Relaxed structures: amorphous Hf34Zr33Y22Ti11 oxide

A learned potential made each cell by melting and quenching, and DFT then relaxed it at 0 K.

A cell of the glass, with its volume free (Hf12O66Ti4Y8Zr11), relaxed in r2SCAN+rVV10:
101
Lattice="10.81 0 0 0 10.81 0 0 0 10.81" pbc="T T T"
O 7.548 4.204 0.348
Zr 3.109 5.409 0.313
O 7.639 7.079 0.343
O 4.772 10.611 0.335
O 9.92 10.085 0.51
Zr 9.16 5.811 0.662
O 5.169 7.329 0.738
Zr 3.538 8.627 0.678
O 4.733 4.45 1.097
O 1.916 9.721 1.065
O 6.355 1.867 1.349
O 7.698 9.291 1.383
Hf 0.516 2.972 1.677
O 3.25 1.529 1.771
O 10.117 7.22 1.79
Zr 8.254 0.442 1.917
O 10.149 4.546 1.927
O 2.915 6.576 2.032
Zr 6.261 3.977 2.122
Hf 4.951 0.576 2.297
O 9.486 1.986 2.344
Zr 6.816 7.738 2.287
Y 0.317 9.087 2.421
O 4.466 9.368 2.42
O 7.529 5.764 2.556
O 2.084 3.899 2.727
O 1.019 1.44 2.934
O 6.746 0.111 3.258
O 5.111 2.535 3.511
O 9.549 10.376 3.454
Hf 2.845 2.106 3.707
O 5.079 5.151 3.661
Zr 3.087 5.598 3.722
Y 10.074 5.951 3.691
O 5.565 7.717 3.889
O 2.173 8.736 3.947
O 8.126 7.943 3.981
O 4.021 0.377 4.215
Hf 10.295 1.333 4.338
O 10.696 7.98 4.362
Zr 4.098 9.024 4.407
O 7.067 3.999 4.591
O 10.344 3.465 4.791
O 1.273 5.816 4.84
O 3.279 3.78 4.971
O 8.444 1.822 5.131
Ti 5.227 3.789 5.074
Y 6.851 6.363 5.068
Y 6.435 0.755 5.278
O 1.541 1.741 5.317
O 3.514 7.011 5.409
Hf 9.231 8.96 5.399
O 8.937 5.605 5.501
Ti 8.62 3.631 5.609
Hf 1.473 7.762 5.677
O 10.601 10.651 5.782
Y 1.316 3.885 6.146
O 5.341 9.628 6.112
O 7.947 10.326 6.214
O 5.371 2.38 6.314
O 5.367 5.188 6.372
O 2.423 9.564 6.509
O 7.862 7.743 6.701
O 10.582 8.026 6.911
Hf 1.301 0.502 6.952
O 8.481 3.873 7.364
Hf 3.908 6.154 7.462
O 3.258 0.972 7.633
O 3.114 4.184 7.649
O 2.188 7.126 7.603
O 0.361 4.992 7.74
Y 9.289 6.187 7.709
Hf 7.057 9.312 7.671
O 0.746 2.291 7.765
Zr 4.045 9.827 7.76
Hf 4.352 2.691 8.041
O 5.134 7.817 8.05
O 5.769 0.059 8.384
O 7.282 5.628 8.8
O 8.842 9.858 8.785
O 0.747 10.577 8.834
O 6.299 2.831 8.945
Y 1.02 8.286 9.064
Zr 0.251 3.623 9.204
O 9.251 2.484 9.341
Ti 7.821 3.847 9.312
O 4.373 5.674 9.426
O 3.156 9.455 9.516
O 6.883 8.714 9.613
Hf 9.836 0.584 9.739
O 9.579 4.92 9.718
Hf 6.045 6.859 9.773
O 9.807 7.525 9.834
O 4.074 2.07 9.901
Zr 5.995 1.133 10.194
O 2.331 7.187 10.479
Ti 8.574 8.793 10.493
Y 2.501 0.682 10.603
O 7.934 0.651 10.636
O 0.53 1.819 10.753
O 1.496 4.201 10.783

A cell of the glass, with its volume free (Hf12O68Ti4Y8Zr12), relaxed in r2SCAN+rVV10:
104
Lattice="11.0857 0 0 0 11.0857 0 0 0 11.0857" pbc="T T T"
Hf 6.758 4.989 0.015
Ti 4.816 2.378 0.219
O 6.387 9.531 0.226
O 3.269 7.644 0.282
O 3.232 3.222 0.433
Zr 1.817 9.276 0.557
O 0.526 7.345 0.665
O 8.924 10.553 0.736
O 10.242 1.942 0.861
Y 10.034 4.094 0.863
O 5.618 3.895 1.203
O 6.331 6.736 1.212
O 8.727 7.961 1.32
O 0.504 10.731 1.409
O 3.315 10.014 1.599
Y 7.093 0.319 1.658
O 7.9 4.761 1.747
O 2.045 5.584 1.76
O 5.05 1.489 1.903
O 0.629 3.461 2.237
Hf 0.477 1.459 2.344
Zr 2.677 3.642 2.383
O 10.035 5.875 2.435
Ti 0.583 6.57 2.442
Y 9.968 9.498 2.516
O 1.026 8.493 2.604
O 2.47 1.588 2.661
O 7.805 2.146 2.682
Zr 7.852 6.65 2.681
Hf 6.466 3.638 3.042
Hf 3.944 0.098 3.077
O 5.87 10.412 3.227
O 4.376 4.052 3.538
O 8.448 10.708 3.514
O 10.683 0.947 4.011
O 6.203 7.717 3.999
O 8.737 8.089 3.973
O 7.09 5.247 4.114
O 3.283 6.778 4.308
O 3.828 9.212 4.279
O 1.82 3.987 4.421
O 0.538 6.707 4.422
Zr 1.846 8.457 4.413
Zr 8.618 1.566 4.54
Hf 7.117 9.563 4.584
O 1.98 10.627 4.572
O 9.46 3.45 4.801
O 6.889 2.817 4.946
O 10.953 9.266 4.89
O 4.328 0.784 5.045
Ti 4.735 7.745 5.033
Zr 3.431 4.897 5.231
Hf 0.016 4.569 5.39
O 7.264 0.257 5.724
O 9.429 5.822 5.833
Zr 9.819 7.815 5.811
Zr 0.31 11.034 5.839
Hf 7.79 4.557 5.933
O 5.436 9.109 6.173
Hf 3.535 10.405 6.153
O 9.674 0.902 6.291
O 4.741 3.876 6.297
O 8.095 8.849 6.399
Y 5.607 1.837 6.49
O 2.441 8.654 6.47
O 1.865 5.283 6.629
O 4.225 6.621 6.734
O 10.99 3.591 7.002
O 6.804 5.879 7.034
O 1.878 0.288 7.067
O 0.204 7.274 7.178
O 7.385 3.262 7.485
O 10.337 9.69 7.469
Zr 8.43 10.853 7.462
Hf 2.252 6.991 7.609
O 4.365 0.076 7.832
Y 6.517 7.83 7.844
O 6.717 0.87 8.175
Y 4.871 4.784 8.252
O 3.343 2.829 8.369
Y 1.325 3.828 8.556
Ti 10.689 8.269 8.766
Zr 2.673 0.973 8.922
O 9.131 1.006 9.008
O 7.51 9.646 8.959
O 2.933 5.631 9.105
O 9.085 7.542 9.162
O 4.952 8.833 9.23
Zr 7.71 2.43 9.296
O 0.956 1.883 9.377
O 1.362 7.667 9.366
Zr 5.703 10.779 9.517
O 5.925 6.412 9.767
O 5.805 3.554 9.854
O 1.829 10.521 10.095
O 10.466 9.365 10.242
O 8.405 4.059 10.339
Y 10.747 0.478 10.427
O 4.203 0.844 10.358
O 0.485 4.765 10.425
O 6.699 1.265 10.745
Hf 8.493 8.965 10.707
Hf 1.854 6.154 10.821
Hf 5.179 7.901 11.025

A cell of the glass, with its volume free (Hf12O68Ti4Y8Zr12), relaxed in r2SCAN+rVV10:
104
Lattice="11.0158 0 0 0 11.0158 0 0 0 11.0158" pbc="T T T"
O 8.774 8.416 0.049
Y 8.109 1.9 0.073
Hf 5.745 5.225 0.167
O 10.235 5.534 0.268
O 4.175 9.908 0.382
O 7.518 6.284 0.846
O 6.927 3.693 0.895
O 0.447 10.533 0.941
O 8.969 0.005 1.084
O 4.918 7.029 1.075
O 1.385 2.587 1.183
O 9.7 2.893 1.153
O 0.537 7.731 1.374
Hf 5.443 0.022 1.532
Y 2.255 9.511 1.526
O 4.553 4.584 1.712
Y 8.866 4.72 2.025
Y 8.066 8.223 2.072
O 6.331 1.566 2.395
O 6.263 9.5 2.438
O 3.708 0.245 2.497
O 2.225 5.507 2.508
Zr 10.362 0.026 2.583
Zr 1.805 3.554 2.819
Hf 4.016 6.378 2.813
Zr 5.742 3.385 2.882
Hf 0.44 6.477 2.879
O 10.977 4.476 2.968
O 9.441 6.712 3.003
O 2.601 7.96 3.17
O 9.748 9.304 3.241
O 7.189 4.711 3.332
O 1.399 10.45 3.554
O 3.612 2.679 3.679
O 1.162 1.976 4.147
Hf 2.997 0.776 4.246
O 5.125 7.345 4.165
O 4.537 4.978 4.319
O 7.577 8.09 4.351
O 9.748 0.742 4.465
Zr 5.884 9.206 4.509
O 0.548 7.222 4.714
O 6.615 0 4.864
Hf 1.868 8.934 4.853
O 3.764 9.848 4.896
O 6.069 3.082 4.966
Y 6.741 5.95 4.96
Zr 9.563 8.15 5.038
O 1.837 4.395 5.062
O 8.834 6.313 5.62
O 4.357 1.259 5.734
Ti 0.844 2.903 5.738
Zr 4.085 3.536 5.707
O 0.022 9.554 5.803
Ti 9.781 0.129 6.081
Hf 6.515 1.479 6.066
O 2.521 7.6 6.331
O 8.625 9.637 6.358
Zr 1.374 5.858 6.518
O 2.313 2.419 6.612
O 5.793 8.742 6.628
O 8.466 1.488 6.714
O 10.834 4.231 6.724
O 2.052 10.605 6.82
O 5.828 5.52 6.905
O 10.919 1.574 6.985
O 8.096 4.3 7.005
O 10.813 7.103 7.074
Y 4.202 10.383 7.132
O 3.223 4.926 7.187
O 5.38 2.935 7.405
Ti 9.35 6.036 7.353
Y 4.412 7.038 7.463
O 6.168 0.245 7.817
Hf 9.386 2.919 7.914
Ti 6.63 4.315 8.064
Y 1.263 8.745 8.099
Hf 7.375 9.373 8.061
Hf 1.609 1.09 8.238
O 8.375 7.387 8.205
O 3.53 8.779 8.52
O 1.678 6.26 8.621
O 3.575 0.899 8.764
O 9.636 4.997 8.898
O 7.419 2.699 8.991
O 8.647 10.472 9.147
O 0.607 10.623 9.145
Zr 5.35 1.737 9.202
O 1.566 2.928 9.24
Zr 2.937 4.549 9.264
O 6.154 8.502 9.375
O 6.989 5.411 9.506
O 4.344 6.153 9.622
O 10.754 8.062 9.635
O 10.013 2.25 9.679
O 4.721 3.617 9.917
Zr 8.67 6.57 10.181
Zr 4.423 8.226 10.389
Zr 10.043 9.934 10.474
Hf 0.915 6.78 10.648
O 6.108 0.832 10.787
O 2.404 8.075 10.76
Hf 0.175 3.458 10.886
O 1.751 4.927 10.857

A cell of the glass, with its volume free (Hf12O68Ti4Y8Zr12), relaxed in r2SCAN+rVV10:
104
Lattice="10.9338 0 0 0 10.9338 0 0 0 10.9338" pbc="T T T"
O 6.825 7.447 0.242
O 8.952 0.87 0.298
O 1.418 2.438 0.294
O 3.225 6.244 0.323
Hf 1.951 4.508 0.405
O 2.428 8.809 0.444
Zr 4.213 9.888 0.503
Y 7.649 4.24 0.589
O 8.737 9.034 0.725
O 9.789 3.45 0.777
O 6.167 10.661 0.808
O 3.625 3.403 0.919
Ti 10.301 7.308 0.927
O 5.801 5.342 1.048
O 0.972 6.45 1.081
Zr 10.038 10.401 1.496
O 3.569 0.625 1.829
O 4.802 8.376 1.854
Zr 6.894 8.431 1.996
O 0.289 8.78 1.986
O 10.913 1.348 2.062
O 8.967 7.04 2.146
O 1.249 4.067 2.232
Hf 2.531 7.544 2.228
Zr 2.114 1.977 2.265
O 6.258 2.925 2.446
Hf 4.75 4.358 2.403
Hf 10.202 3.402 2.826
O 8.341 4.486 2.788
Y 5.612 0.836 2.894
O 3.522 5.956 3.098
O 6.921 10.057 3.388
O 9.596 10.178 3.5
O 3.396 3.083 3.579
O 1.067 6.973 3.659
O 6.97 7.437 3.729
O 2.825 8.866 3.691
O 8.909 2.17 3.856
Zr 8.958 6.216 3.97
O 0.755 2.476 4.099
O 5.614 4.78 4.199
O 10.469 4.889 4.192
Hf 0.293 8.751 4.154
Hf 7.222 3.526 4.342
O 1.065 10.712 4.26
O 4.064 0.489 4.414
Y 1.748 4.929 4.392
Zr 10.355 0.932 4.658
O 5.915 2.01 4.916
Y 4.991 6.833 4.899
O 9.518 7.922 4.918
Zr 7.846 9.331 5.058
Zr 2.819 10.173 5.285
Hf 3.871 2.282 5.429
O 7.937 5.265 5.417
O 2.912 6.361 5.936
O 1.27 8.812 5.988
O 9.334 10.443 6.006
O 7.815 2.863 6.244
O 2.482 3.666 6.164
O 6.815 7.961 6.235
O 6.586 10.536 6.254
O 2.55 1.093 6.37
O 3.923 8.877 6.507
O 10.485 1.73 6.575
O 5.476 5.687 6.681
Zr 6.512 1.441 6.976
Ti 2.327 7.712 7.064
Zr 7.327 6.143 7.204
O 4.852 2.646 7.26
Hf 1.364 2.472 7.515
O 10.919 4.205 7.456
Hf 9.235 3.06 7.619
Y 3.721 4.891 7.66
O 0.909 6.904 7.878
Y 5.673 9.193 7.903
O 9.019 7.25 8.009
Y 9.855 10.82 8.038
O 1.084 0.515 8.284
O 8.193 1.391 8.332
O 8.418 4.715 8.401
O 5.733 0.527 8.747
Zr 10.322 5.815 8.701
O 3.41 6.841 8.677
O 2.036 9.016 8.728
O 6.546 7.217 8.794
O 2.591 3.241 8.892
O 8 9.805 9.085
O 10.47 2.304 9.157
O 5.055 4.735 9.445
Ti 1.797 10.558 9.648
Y 4.495 2.456 9.744
O 1.038 5.343 9.8
Hf 8.263 7.934 9.834
O 4.816 8.775 9.921
Hf 1.831 7.35 9.95
O 3.362 0.397 10.093
O 10.686 7.957 10.106
Hf 7.235 0.594 10.199
Zr 5.106 6.557 10.318
O 6.647 2.481 10.524
O 9.17 6.099 10.614
O 0.309 10.861 10.744
Ti 10.585 1.955 10.928

A cell of the glass, with its volume free (Hf12O66Ti4Y8Zr11), relaxed in r2SCAN+rVV10:
101
Lattice="10.8903 0 0 0 10.8903 0 0 0 10.8903" pbc="T T T"
Hf 7.627 2.328 0.086
Hf 2.868 4.875 0.271
Zr 9.59 7.526 0.261
Zr 6.519 5.295 0.365
O 3.641 9.07 0.545
O 9.696 2.805 0.573
Zr 6.276 8.599 0.569
Hf 9.446 10.701 0.719
O 10.147 5.645 0.783
Zr 4.058 0.205 0.925
Y 1.005 1.963 0.983
O 4.762 4.497 0.993
O 2.401 6.682 1.028
O 7.745 6.796 1.087
O 5.355 7.029 1.512
O 8.004 0.927 1.566
O 7.182 3.797 1.633
O 5.202 1.705 1.803
O 9.877 8.877 1.811
O 2.68 3.737 2.027
O 2.547 0.899 2.213
O 10.577 0.421 2.449
Y 9.334 4.29 2.43
O 6.977 9.206 2.386
Y 3.491 7.826 2.577
O 0.245 3.059 2.803
Hf 4.713 3.413 2.759
O 4.388 10.13 2.909
Y 6.533 0.339 3.043
O 1.756 9.297 3.111
Y 6.944 7.153 3.264
Hf 10.66 9.395 3.538
Hf 1.64 4.498 3.634
O 10.86 5.713 3.639
O 2.851 6.097 3.749
Ti 2.779 10.742 3.736
O 5.715 4.91 3.762
O 8.319 5.576 4.068
O 8.751 2.93 4.223
O 8.872 8.142 4.204
Hf 10.38 1.716 4.291
O 6.015 2.393 4.276
O 5.171 7.779 4.364
O 3.321 3.518 4.503
O 1.367 0.841 4.706
O 9.549 10.683 4.711
Ti 9.819 6.562 4.876
O 3.924 0.926 4.961
Hf 7.13 4.035 5.009
O 0.758 3.387 5.181
O 0.321 8.07 5.157
O 6.661 10.602 5.241
Y 4.312 5.82 5.393
O 2.982 9.471 5.479
Zr 2.435 2.191 5.831
Zr 4.974 9.071 5.931
Zr 8.445 9.396 5.933
Zr 5.563 1.327 6.085
O 6.518 5.541 6.216
O 9.908 5.206 6.3
O 10.116 1.859 6.43
O 2.034 6.082 6.443
O 8.959 7.438 6.642
Zr 2.007 8.08 6.63
O 6.575 2.909 6.809
O 4.164 7.553 6.859
O 6.79 8.708 6.93
Ti 10.69 3.555 6.95
O 4.067 4.467 7.046
O 3.95 1.927 7.351
O 1.553 3.148 7.468
O 5.111 10.631 7.527
O 8.966 10.361 7.613
O 1.317 0.545 7.711
Ti 10.209 6.624 7.798
Y 6.994 6.756 7.953
O 0.485 7.92 7.966
Hf 2.411 4.879 8.071
Hf 10.253 0.848 8.443
O 0.264 5.089 8.437
Zr 3.114 0.246 8.453
Hf 5.274 3.569 8.468
O 2.75 9.148 8.511
O 10.001 2.838 8.632
Y 6.982 10.214 8.932
O 9.072 6.575 9.237
O 5.898 5.301 9.283
O 3.552 3.836 9.492
O 2.685 6.275 9.47
O 6.292 8.134 9.509
O 6.075 2.229 9.697
O 8.502 0.822 9.829
Hf 10.099 4.321 10.121
O 8.029 4.218 10.165
O 2.934 0.898 10.311
Zr 2.281 8.067 10.267
O 0.056 0.463 10.388
O 0.4 8.366 10.575
O 1.167 3.869 10.692
O 8.341 9.199 10.666
O 5.82 10.528 10.882

A cell of the glass, with its volume free (Hf12O66Ti3Y8Zr12), relaxed in r2SCAN+rVV10:
101
Lattice="10.8538 0 0 0 10.8538 0 0 0 10.8538" pbc="T T T"
O 6.046 9.81 0.081
O 4.056 4.286 0.519
Hf 2.209 5.467 0.523
O 0.262 0.153 0.657
O 5.662 1.72 0.757
O 0.063 8.409 0.77
Zr 0.884 2.054 0.881
Zr 5.735 5.553 1.047
Zr 4.615 8.497 0.987
O 3.005 1.903 1.182
O 3.674 6.668 1.208
O 7.643 4.85 1.286
Y 9.563 6.411 1.411
O 2.824 9.398 1.448
O 9.995 2.839 1.592
O 0.972 6.492 1.8
O 6.2 7.292 1.871
Zr 9.531 9.98 1.937
O 1.726 4.143 2.102
Ti 1.566 8.359 2.099
O 8.81 8.192 2.521
Hf 3.604 3.452 2.621
Y 5.455 0.627 2.69
O 5.354 4.488 2.737
O 5.189 9.304 2.825
O 1.247 1.84 3.049
O 7.681 10.438 2.975
O 0.448 9.511 3.06
O 9.827 4.991 3.308
O 9.836 0.766 3.535
O 6.969 2.033 3.479
Hf 10.482 3.016 3.537
Zr 6.945 8.387 3.504
Y 7.383 4.266 3.607
O 2.346 7.648 3.638
O 4.135 2.048 3.926
Y 1.115 5.805 3.959
Zr 1.341 0.156 4.136
O 7.15 6.436 4.144
O 3.07 4.668 4.281
Ti 8.131 0.936 4.363
O 3.23 10.469 4.356
O 8.915 2.766 4.723
O 5.963 0.091 5.066
O 0.639 3.873 5.143
Y 3.472 8.47 5.263
O 8.034 8.596 5.39
O 5.634 8.205 5.567
Hf 4.267 0.913 5.831
O 2.124 1.542 5.765
Hf 2.658 3.517 5.802
O 7.13 4.562 5.845
O 0.551 10.189 5.819
O 0.752 7.09 5.866
Zr 7.076 6.636 6.15
O 8.382 0.193 6.191
O 4.562 2.903 6.457
Y 9.299 4.023 6.467
Y 9.941 8.566 6.475
O 9.043 6.273 6.609
Zr 6.66 9.804 6.703
O 3.121 10.278 6.905
O 7.725 2.498 7.24
O 3.14 7.465 7.198
Zr 1.229 0.439 7.43
O 10.585 2.129 7.36
O 2.268 4.609 7.357
Hf 6.174 3.745 7.521
O 5.3 0.393 7.587
O 5.591 5.76 7.592
Hf 1.423 6.495 7.658
O 10.746 5.037 7.921
O 7.887 7.898 7.979
Hf 8.852 1.067 8.082
O 5.398 8.786 8.21
O 10.252 10.395 8.201
O 2.333 2.026 8.456
O 10.837 7.73 8.579
O 7.484 10.4 8.607
Zr 0.815 3.396 8.708
O 7.993 4.627 8.714
Hf 4.398 7.008 8.741
Ti 3.814 9.997 8.687
Hf 9.208 6.232 8.829
O 1.785 10.175 9.057
O 5.432 2.872 9.203
O 2.562 6.176 9.47
O 7.983 1.725 9.801
Hf 7.317 8.636 9.814
O 4.073 0.506 9.851
Zr 6.19 0.836 9.918
O 10.545 2.282 9.937
O 3.649 8.596 9.897
Hf 0.067 9.555 10.002
Zr 3.688 2.506 10.206
O 5.778 7.017 10.257
O 1.85 3.593 10.431
O 10.231 5.201 10.439
O 8.488 7.165 10.464
Y 8.749 3.511 10.715
O 8.899 9.78 10.765
